Relaxed structures from a DFT study of Ag on Mo's site at the ⟨100⟩ edge dislocation in Mo (Im-3m)

They can include metastable forms and reference structures, such as a clean host or a free molecule. Learned potentials proposed many of the starting structures, and made any amorphous part.

The defect in the perfect supercell (AgMo251), relaxed in PBEsol with the first 46 atoms held:
252
Lattice="21.9088 0 0 10.9544 19.9182 0 0 0 8.8525" pbc="T T T"
Mo 10.954 2.213 0
Mo 10.954 6.639 0
Mo 9.39 8.853 0
Mo 12.519 8.853 0
Mo 15.649 8.853 0
Mo 20.344 11.066 0
Mo 23.474 11.066 0
Mo 26.604 11.066 0
Mo 21.909 13.279 0
Mo 21.909 17.705 0
Mo 10.954 0 2.213
Mo 10.954 4.426 2.213
Mo 9.39 6.639 2.213
Mo 12.519 6.639 2.213
Mo 7.825 8.853 2.213
Mo 10.954 8.853 2.213
Mo 14.084 8.853 2.213
Mo 18.779 11.066 2.213
Mo 21.909 11.066 2.213
Mo 25.039 11.066 2.213
Mo 20.344 13.279 2.213
Mo 23.474 13.279 2.213
Mo 21.909 15.492 2.213
Mo 10.954 2.213 4.426
Mo 10.954 6.639 4.426
Mo 9.39 8.853 4.426
Mo 12.519 8.853 4.426
Mo 15.649 8.853 4.426
Mo 20.344 11.066 4.426
Mo 23.474 11.066 4.426
Mo 26.604 11.066 4.426
Mo 21.909 13.279 4.426
Mo 21.909 17.705 4.426
Mo 10.954 0 6.639
Mo 10.954 4.426 6.639
Mo 9.39 6.639 6.639
Mo 12.519 6.639 6.639
Mo 7.825 8.853 6.639
Mo 10.954 8.853 6.639
Mo 14.084 8.853 6.639
Mo 18.779 11.066 6.639
Mo 21.909 11.066 6.639
Mo 25.039 11.066 6.639
Mo 20.344 13.279 6.639
Mo 23.474 13.279 6.639
Mo 21.909 15.492 6.639
Mo 9.387 0 0.001
Mo 15.662 0 -0.001
Mo 18.813 0 0
Mo 7.826 2.213 -0.001
Mo 14.083 2.212 0
Mo 17.207 2.214 -0.001
Mo 3.136 4.435 0
Mo 6.259 4.428 0
Mo 9.389 4.426 0
Mo 12.519 4.426 0
Mo 18.772 4.436 -0.001
Mo 4.697 6.644 0
Mo 7.827 6.64 -0.001
Mo 14.082 6.64 -0.001
Mo 17.21 6.644 -0.001
Mo 23.472 6.638 0
Mo 6.26 8.85 -0.001
Mo 18.778 8.854 -0.001
Mo 21.909 8.852 -0.001
Mo 25.039 8.853 -0.001
Mo 7.824 11.065 0
Mo 10.954 11.067 0
Mo 14.084 11.065 0
Mo 17.213 11.067 -0.001
Mo 12.519 13.281 0
Mo 15.653 13.275 -0.001
Mo 18.781 13.279 0
Mo 25.036 13.278 0
Mo 10.954 15.485 0
Mo 14.09 15.483 -0.001
Mo 17.213 15.491 0
Mo 20.344 15.492 -0.001
Mo 23.474 15.492 0
Mo 18.78 17.706 -0.001
Mo 25.037 17.705 0
Mo 28.162 17.704 -0.001
Mo 4.702 0.001 2.205
Mo 7.828 0.001 2.211
Mo 14.081 0 2.213
Mo 17.206 0 2.207
Mo 3.135 2.217 2.216
Mo 6.261 2.214 2.21
Mo 9.389 2.213 2.214
Mo 12.518 2.213 2.213
Mo 15.647 2.214 2.211
Mo 18.773 2.217 2.216
Mo 21.909 2.188 2.184
Mo 4.695 4.427 2.213
Mo 7.825 4.427 2.213
Mo 14.084 4.427 2.212
Mo 17.214 4.426 2.212
Mo 20.345 4.432 2.217
Mo 23.473 4.432 2.217
Mo 6.261 6.641 2.213
Mo 15.648 6.641 2.213
Mo 18.778 6.64 2.21
Mo 21.908 6.64 2.214
Mo 25.039 6.638 2.211
Mo 17.214 8.855 2.213
Mo 20.344 8.853 2.212
Mo 23.474 8.854 2.212
Mo 26.604 8.855 2.214
Mo 6.259 11.062 2.213
Mo 9.389 11.065 2.212
Mo 12.519 11.066 2.213
Mo 15.649 11.064 2.214
Mo 7.824 13.28 2.211
Mo 10.955 13.28 2.215
Mo 14.086 13.28 2.21
Mo 17.215 13.278 2.213
Mo 26.603 13.278 2.213
Mo 9.389 15.487 2.217
Mo 12.517 15.488 2.219
Mo 15.648 15.493 2.213
Mo 18.779 15.492 2.212
Mo 25.038 15.491 2.212
Mo 28.168 15.492 2.212
Mo 10.953 17.73 2.185
Mo 14.089 17.703 2.216
Mo 17.216 17.705 2.211
Mo 20.344 17.705 2.214
Mo 23.473 17.705 2.213
Mo 26.602 17.705 2.21
Mo 29.728 17.702 2.216
Mo 1.597 0.001 2.263
Mo 20.306 -0.001 2.265
Mo 0 0.001 4.425
Mo 3.144 0.001 4.423
Mo 6.259 0 4.425
Mo 9.39 0 4.425
Mo 12.519 0 4.427
Mo 15.649 0.001 4.426
Mo 18.765 0 4.427
Mo 1.562 2.223 4.426
Mo 4.692 2.213 4.425
Mo 7.825 2.214 4.426
Mo 14.084 2.213 4.426
Mo 17.217 2.212 4.426
Mo 20.347 2.223 4.424
Mo 3.128 4.428 4.426
Mo 6.26 4.427 4.425
Mo 9.39 4.427 4.426
Mo 12.518 4.427 4.425
Mo 15.648 4.427 4.426
Mo 18.78 4.429 4.425
Mo 21.909 4.412 4.425
Mo 4.696 6.642 4.426
Mo 7.825 6.64 4.426
Mo 14.084 6.64 4.426
Mo 17.214 6.641 4.425
Mo 20.344 6.642 4.425
Mo 23.474 6.643 4.425
Mo 6.26 8.85 4.426
Mo 18.779 8.852 4.426
Mo 21.908 8.854 4.426
Mo 25.038 8.851 4.426
Mo 7.825 11.067 4.426
Mo 10.955 11.065 4.426
Mo 14.084 11.067 4.426
Mo 17.213 11.068 4.426
Mo 9.389 13.276 4.426
Mo 12.519 13.277 4.427
Mo 15.649 13.279 4.426
Mo 18.779 13.279 4.426
Mo 25.038 13.279 4.426
Mo 28.167 13.276 4.426
Mo 10.954 15.508 4.426
Mo 14.083 15.491 4.426
Mo 17.215 15.492 4.425
Mo 20.345 15.492 4.426
Mo 23.474 15.491 4.426
Mo 26.604 15.491 4.426
Mo 29.735 15.49 4.425
Mo 12.515 17.696 4.426
Mo 15.646 17.707 4.425
Mo 18.779 17.705 4.426
Mo 25.038 17.704 4.425
Mo 28.17 17.706 4.426
Mo 31.3 17.696 4.425
Mo 1.603 0.002 6.585
Mo 4.703 0.001 6.643
Mo 7.827 0 6.638
Mo 14.081 0 6.64
Mo 17.206 0 6.646
Mo 20.311 0 6.586
Mo 3.135 2.217 6.634
Mo 6.262 2.213 6.641
Mo 9.39 2.213 6.638
Mo 12.519 2.213 6.638
Mo 15.647 2.213 6.64
Mo 18.774 2.216 6.635
Mo 4.695 4.426 6.639
Mo 7.825 4.427 6.64
Mo 14.084 4.426 6.639
Mo 17.215 4.426 6.638
Mo 20.346 4.431 6.632
Mo 23.473 4.432 6.634
Mo 6.261 6.64 6.639
Mo 15.648 6.641 6.638
Mo 18.777 6.639 6.641
Mo 21.908 6.639 6.636
Mo 25.039 6.638 6.641
Mo 17.213 8.855 6.637
Mo 20.344 8.853 6.639
Mo 23.474 8.854 6.639
Mo 26.604 8.856 6.639
Mo 6.26 11.062 6.638
Mo 9.389 11.065 6.64
Mo 12.519 11.066 6.64
Mo 15.649 11.065 6.638
Mo 7.824 13.28 6.64
Mo 10.955 13.279 6.637
Mo 14.085 13.28 6.641
Mo 17.215 13.279 6.638
Mo 26.602 13.277 6.638
Mo 9.39 15.487 6.633
Mo 12.518 15.488 6.633
Mo 15.648 15.493 6.639
Mo 18.779 15.492 6.64
Mo 25.038 15.491 6.639
Mo 28.168 15.492 6.638
Mo 14.09 17.703 6.634
Mo 17.216 17.705 6.64
Mo 20.345 17.705 6.639
Mo 23.474 17.705 6.638
Mo 26.602 17.705 6.641
Mo 29.728 17.702 6.635
Mo 21.909 2.189 6.665
Mo 10.954 17.732 6.667
Ag -0.002 0 8.85
Mo 3.096 0.001 8.851
Mo 6.247 0 8.852
Mo 12.522 0 8.851
Mo 4.701 2.215 8.851
Mo 1.601 2.266 8.852
Mo 20.305 2.266 8.852
Mo 15.65 4.428 8.852
Mo 21.909 4.434 8.851
Mo 20.344 6.639 8.851
Mo 9.391 13.281 8.852
Mo 28.166 13.274 8.851
Mo 26.604 15.49 8.851
Mo 29.727 15.483 8.851
Mo 12.558 17.653 8.852
Mo 15.655 17.705 8.851
Mo 31.261 17.653 8.852
